Relaxed point defects in SiO2 (C2/m)

Each is one defect in a periodic cell, named by the atoms that it adds and removes. Nearby atoms may have rearranged, and its site needn't be the most stable one. Unless it was free, the lattice is the bulk crystal's, which may come from another functional.

One interstitial O atom (O49Si24), relaxed in r2SCAN with the lattice free:
73
Lattice="-10.3437 0.0143 0.0559 2.7861 -7.3938 8.5955 15.8951 0.0797 17.2229" pbc="T T T"
O -1.17 -1.721 2.363
Si 0.408 -1.395 2.463
Si -2.733 -1.415 2.632
O 0.935 -1.7 3.963
O -3.115 -1.904 4.127
Si 0.549 -1.54 5.525
Si -2.609 -1.625 5.638
O -1.017 -1.874 5.727
O -2.919 -0.095 6.046
O 0.875 -0.037 6.023
O 1.418 -2.577 6.389
O -3.381 -2.609 6.634
O -3.812 -5.192 7.025
O 1.518 -5.1 7.158
Si -3.727 -3.738 7.727
Si 1.362 -3.571 7.658
O 5.179 -3.422 8.302
O -0.044 -3.406 8.411
O 2.568 -3.215 8.649
O -2.604 -3.775 8.872
Si 3.986 -3.375 9.372
Si -1.168 -3.535 9.551
O 4.016 -4.702 10.296
O 4.172 -2.044 10.265
O -1.173 -2.171 10.418
O -0.876 -4.777 10.524
O 3.458 -7.23 10.71
O 6.729 -1.328 10.693
O -0.237 -7.236 11.077
O 1.613 -5.366 11.121
Si 3.189 -5.717 11.23
Si 5.211 -1.341 11.248
Si 8.237 -1.288 11.31
Si 0.061 -5.697 11.434
O 5.483 -2.258 12.592
O 3.655 -5.565 12.769
O 8.287 -1.836 12.833
O -0.279 -5.423 12.991
O 4.369 -2.247 13.535
Si 3.32 -5.877 14.32
Si 8.17 -1.61 14.43
Si 0.174 -5.915 14.464
O 1.754 -5.619 14.628
O 8.624 -0.1 14.777
Si 5.068 -1.595 14.897
O 6.657 -1.861 14.957
O 4.764 -0.021 14.979
O 9.145 -2.618 15.213
O 4.206 -4.927 15.272
O 9.689 -5.154 15.542
O 4.305 -2.363 16.082
Si 9.35 -3.78 16.314
Si 4.172 -3.918 16.534
O 8.009 -3.984 17.179
O 2.767 -4.088 17.284
O 10.566 -3.396 17.295
O 5.41 -4.252 17.505
Si 6.787 -3.796 18.205
Si 11.917 -3.547 18.151
O 6.731 -2.247 18.687
O 12.272 -2.102 18.766
O 11.765 -4.587 19.367
O 6.967 -4.747 19.496
O 11.54 -7.153 19.869
O 9.414 -5.578 19.882
O 7.434 -7.269 20.174
Si 10.988 -5.677 20.231
Si 7.884 -5.726 20.366
O 11.215 -5.381 21.797
O 7.731 -5.351 21.924
Si 11.063 -5.924 23.309
Si 7.979 -5.868 23.433
O 9.54 -5.689 23.816
